Relaxed point defects in Sr2SeBr2 (P-3m1)

Each is one defect in a periodic cell, named by the atoms that it adds and removes. Nearby atoms may have rearranged, and its site needn't be the most stable one. Unless it was free, the lattice is the bulk crystal's, which may come from another functional.

F in place of one Se atom (Br20FSe9Sr20, charge +1), relaxed in r2SCAN+rVV10:
50
Lattice="11.2319 -3.8909 0 6.7392 3.8909 -9.6295 4.4928 7.7817 9.6295" pbc="T T T"
Sr 8.848 2.525 -7.957
Sr 13.452 2.588 -7.834
Br 15.821 1.253 -6.438
Br 8.845 5.114 -6.391
Br 11.15 1.342 -6.304
Br 4.702 2.783 -3.459
Br 13.515 2.549 -3.401
Br 8.991 2.58 -3.371
Br 17.985 2.637 -3.421
Br 11.213 6.536 -3.363
Br 15.729 6.507 -3.355
Br 11.246 -1.39 -3.25
Sr 2.524 1.466 -2.003
Sr 11.244 1.312 -1.807
Sr 15.77 1.388 -1.751
Sr 8.977 5.187 -1.816
Sr 13.467 5.175 -1.84
Sr 17.987 5.205 -1.801
Sr 6.759 1.374 -1.728
Sr 11.224 9.04 -1.597
Se 4.434 0.033 -0.023
Se 9.006 -0.012 0.002
Se 13.463 -0.016 0.002
Se 6.717 3.928 0.032
Se 11.228 3.882 -0.013
Se 15.743 3.943 0.002
Se 8.948 7.709 0.015
Se 13.494 7.696 0.019
Se 18.018 7.824 -0.04
F 11.231 10.653 0.311
Sr 20.356 6.426 1.66
Sr 4.469 2.586 1.835
Sr 8.948 2.658 1.787
Sr 13.522 2.671 1.757
Sr 11.224 6.425 1.832
Sr 6.713 6.516 1.846
Sr 15.767 6.502 1.816
Sr 11.234 -0.96 1.987
Br 6.746 1.288 3.363
Br 4.442 5.198 3.382
Br 8.933 5.197 3.413
Br 13.51 5.206 3.43
Br 18.074 5.269 3.374
Br 11.232 9.025 3.381
Br 11.26 1.571 3.468
Br 11.002 6.636 6.212
Br 13.601 2.663 6.415
Br 6.609 6.551 6.399
Sr 13.218 5.358 7.629
Sr 8.909 5.18 7.862

F in place of one Se atom (Br20FSe9Sr20, charge -1), loosely relaxed in r2SCAN+rVV10:
50
Lattice="11.2319 -3.8909 0 6.7392 3.8909 -9.6295 4.4928 7.7817 9.6295" pbc="T T T"
Sr 8.792 2.621 -7.979
Sr 13.468 2.635 -7.887
Br 11.151 1.432 -6.364
Br 15.719 1.324 -6.317
Br 8.92 5.195 -6.296
Br 11.249 -1.137 -3.473
Br 8.999 2.64 -3.355
Br 13.482 2.629 -3.383
Br 17.961 2.645 -3.38
Br 15.744 6.502 -3.384
Br 4.448 2.698 -3.341
Br 11.236 6.515 -3.334
Sr 6.699 1.346 -1.831
Sr 2.171 1.39 -1.793
Sr 11.23 1.368 -1.768
Sr 15.727 1.372 -1.765
Sr 8.961 5.214 -1.794
Sr 13.498 5.208 -1.786
Sr 17.981 5.228 -1.772
Sr 11.241 9.088 -1.67
Se 4.463 0.041 -0.044
Se 8.942 0.119 -0.021
Se 13.493 0.119 -0.002
Se 6.71 3.924 0.004
Se 15.733 3.94 0.025
Se 11.227 3.955 0.014
Se 8.89 7.705 -0.016
Se 13.59 7.707 -0.021
Se 18.017 7.82 -0.022
F 11.232 9.865 0.557
Sr 11.209 -1.24 1.708
Sr 20.414 6.516 1.662
Sr 4.436 2.599 1.763
Sr 8.966 2.658 1.782
Sr 13.474 2.663 1.799
Sr 6.72 6.51 1.817
Sr 15.795 6.544 1.826
Sr 11.244 6.601 1.781
Br 6.71 1.342 3.338
Br 11.22 1.354 3.345
Br 18.101 5.252 3.315
Br 4.46 5.192 3.371
Br 9.006 5.244 3.371
Br 13.483 5.253 3.363
Br 11.225 9.064 3.575
Br 13.528 2.633 6.324
Br 6.718 6.516 6.324
Br 11.246 6.487 6.306
Sr 13.574 5.281 7.847
Sr 9.002 5.202 7.852

F in place of one Se atom (Br20FSe9Sr20, atomic moments summing to 0.2 μB), relaxed in r2SCAN+rVV10:
50
Lattice="11.2319 -3.8909 0 6.7392 3.8909 -9.6295 4.4928 7.7817 9.6295" pbc="T T T"
Sr 8.836 2.551 -7.947
Sr 13.466 2.617 -7.858
Br 15.79 1.285 -6.388
Br 8.867 5.157 -6.371
Br 11.166 1.378 -6.334
Br 11.242 -1.208 -3.434
Br 8.974 2.622 -3.364
Br 13.501 2.603 -3.397
Br 17.982 2.649 -3.383
Br 4.512 2.713 -3.386
Br 11.225 6.502 -3.351
Br 15.745 6.511 -3.357
Sr 2.267 1.446 -1.839
Sr 6.701 1.363 -1.787
Sr 11.231 1.355 -1.803
Sr 15.75 1.378 -1.771
Sr 8.968 5.198 -1.793
Sr 13.489 5.192 -1.807
Sr 17.997 5.225 -1.779
Sr 11.236 9.021 -1.627
Se 4.432 0.038 -0.022
Se 8.945 0.101 -0.018
Se 13.499 0.097 -0.013
Se 6.711 3.925 0.015
Se 11.229 3.915 -0.001
Se 15.745 3.943 0.007
Se 8.939 7.707 0.012
Se 13.534 7.699 0.017
Se 18.028 7.825 -0.022
F 11.237 10.33 0.403
Sr 11.219 -1.127 1.743
Sr 20.374 6.454 1.674
Sr 4.45 2.604 1.798
Sr 8.955 2.656 1.788
Sr 13.499 2.658 1.776
Sr 6.717 6.505 1.817
Sr 11.232 6.475 1.818
Sr 15.787 6.514 1.821
Br 18.082 5.235 3.337
Br 6.718 1.319 3.351
Br 11.237 1.411 3.375
Br 4.46 5.203 3.379
Br 8.957 5.219 3.401
Br 13.504 5.216 3.388
Br 11.228 9.023 3.459
Br 11.172 6.537 6.284
Br 13.588 2.661 6.399
Br 6.65 6.542 6.397
Sr 13.465 5.337 7.794
Sr 8.965 5.2 7.865

F in place of one Se atom (Br20FSe9Sr20, charge +1), relaxed in HSE06:
50
Lattice="11.2319 -3.8909 0 6.7392 3.8909 -9.6295 4.4928 7.7817 9.6295" pbc="T T T"
Sr 8.841 2.522 -7.961
Sr 13.454 2.58 -7.845
Br 15.829 1.256 -6.46
Br 8.839 5.115 -6.42
Br 11.147 1.347 -6.335
Br 13.509 2.555 -3.375
Br 17.984 2.635 -3.391
Br 4.709 2.777 -3.448
Br 8.992 2.577 -3.348
Br 11.216 6.534 -3.339
Br 15.732 6.504 -3.341
Br 11.237 -1.392 -3.221
Sr 2.532 1.476 -2.001
Sr 11.245 1.314 -1.795
Sr 8.98 5.186 -1.808
Sr 13.465 5.177 -1.833
Sr 17.988 5.207 -1.797
Sr 6.759 1.372 -1.722
Sr 15.766 1.382 -1.746
Sr 11.225 9.034 -1.591
Se 4.43 0.036 -0.018
Se 9.008 -0.013 0.006
Se 13.462 -0.021 0.002
Se 6.717 3.926 0.034
Se 11.229 3.885 -0.018
Se 15.745 3.944 0.004
Se 8.947 7.713 0.015
Se 13.498 7.696 0.018
Se 18.018 7.817 -0.04
F 11.229 10.652 0.305
Sr 20.358 6.426 1.656
Sr 4.465 2.589 1.831
Sr 8.954 2.661 1.782
Sr 13.51 2.668 1.751
Sr 11.222 6.422 1.826
Sr 6.72 6.514 1.842
Sr 15.769 6.505 1.811
Sr 11.236 -0.953 1.981
Br 6.745 1.282 3.336
Br 18.077 5.269 3.343
Br 4.44 5.201 3.354
Br 8.94 5.196 3.401
Br 13.514 5.208 3.402
Br 11.226 9.017 3.375
Br 11.251 1.565 3.461
Br 11.005 6.645 6.211
Br 13.604 2.671 6.441
Br 6.611 6.557 6.43
Sr 13.204 5.363 7.64
Sr 8.919 5.182 7.864

F in place of one Se atom (Br20FSe9Sr20, atomic moments summing to 0.2 μB), relaxed in HSE06:
50
Lattice="11.2319 -3.8909 0 6.7392 3.8909 -9.6295 4.4928 7.7817 9.6295" pbc="T T T"
Sr 8.828 2.547 -7.949
Sr 13.462 2.619 -7.866
Br 15.791 1.287 -6.415
Br 11.163 1.379 -6.352
Br 8.858 5.161 -6.398
Br 11.239 -1.209 -3.411
Br 8.97 2.617 -3.361
Br 13.499 2.607 -3.384
Br 17.987 2.647 -3.37
Br 4.51 2.708 -3.371
Br 11.226 6.502 -3.338
Br 15.743 6.512 -3.348
Sr 6.699 1.359 -1.784
Sr 11.23 1.363 -1.8
Sr 15.749 1.378 -1.771
Sr 2.274 1.451 -1.838
Sr 8.97 5.194 -1.791
Sr 13.489 5.193 -1.802
Sr 17.994 5.226 -1.781
Sr 11.24 9.02 -1.619
Se 4.421 0.039 -0.018
Se 8.949 0.097 -0.016
Se 13.496 0.091 -0.012
Se 6.711 3.924 0.014
Se 11.229 3.919 -0.001
Se 15.746 3.944 0.01
Se 8.938 7.709 0.008
Se 13.536 7.701 0.014
Se 18.036 7.818 -0.013
F 11.237 10.328 0.401
Sr 11.216 -1.12 1.74
Sr 20.384 6.448 1.677
Sr 4.451 2.603 1.795
Sr 8.96 2.653 1.785
Sr 13.492 2.657 1.774
Sr 6.72 6.504 1.817
Sr 11.234 6.472 1.822
Sr 15.783 6.516 1.817
Br 6.72 1.319 3.335
Br 18.081 5.242 3.316
Br 11.234 1.4 3.362
Br 4.458 5.2 3.361
Br 8.959 5.213 3.392
Br 13.51 5.214 3.38
Br 11.228 9.017 3.458
Br 11.178 6.543 6.285
Br 13.596 2.67 6.427
Br 6.648 6.551 6.42
Sr 13.454 5.345 7.798
Sr 8.975 5.203 7.866

F in place of one Se atom (Br20FSe9Sr20, charge -1), relaxed in HSE06:
50
Lattice="11.2319 -3.8909 0 6.7392 3.8909 -9.6295 4.4928 7.7817 9.6295" pbc="T T T"
Sr 8.787 2.616 -7.981
Sr 13.466 2.632 -7.896
Br 11.148 1.428 -6.382
Br 15.72 1.322 -6.335
Br 8.92 5.194 -6.318
Br 11.241 -1.146 -3.454
Br 13.484 2.634 -3.363
Br 17.96 2.646 -3.363
Br 15.745 6.499 -3.372
Br 8.995 2.636 -3.347
Br 4.45 2.691 -3.329
Br 11.236 6.525 -3.322
Sr 6.699 1.344 -1.824
Sr 2.172 1.394 -1.787
Sr 11.232 1.37 -1.765
Sr 15.727 1.368 -1.761
Sr 8.965 5.215 -1.789
Sr 13.495 5.213 -1.78
Sr 17.977 5.228 -1.767
Sr 11.243 9.094 -1.653
Se 4.457 0.042 -0.041
Se 8.946 0.12 -0.02
Se 13.492 0.116 0.001
Se 6.71 3.923 0.002
Se 15.733 3.941 0.026
Se 11.228 3.959 0.015
Se 8.884 7.711 -0.025
Se 13.594 7.709 -0.02
Se 18.022 7.811 -0.013
F 11.232 9.851 0.566
Sr 11.209 -1.245 1.7
Sr 20.42 6.508 1.665
Sr 4.441 2.599 1.758
Sr 8.968 2.659 1.774
Sr 13.47 2.664 1.793
Sr 6.726 6.511 1.807
Sr 15.792 6.546 1.816
Sr 11.236 6.612 1.776
Br 6.714 1.336 3.322
Br 11.218 1.345 3.323
Br 4.464 5.197 3.348
Br 13.481 5.263 3.339
Br 18.093 5.253 3.293
Br 9.002 5.242 3.354
Br 11.233 9.066 3.575
Br 6.716 6.521 6.343
Br 11.254 6.493 6.312
Br 13.528 2.636 6.352
Sr 9.009 5.203 7.854
Sr 13.567 5.283 7.858
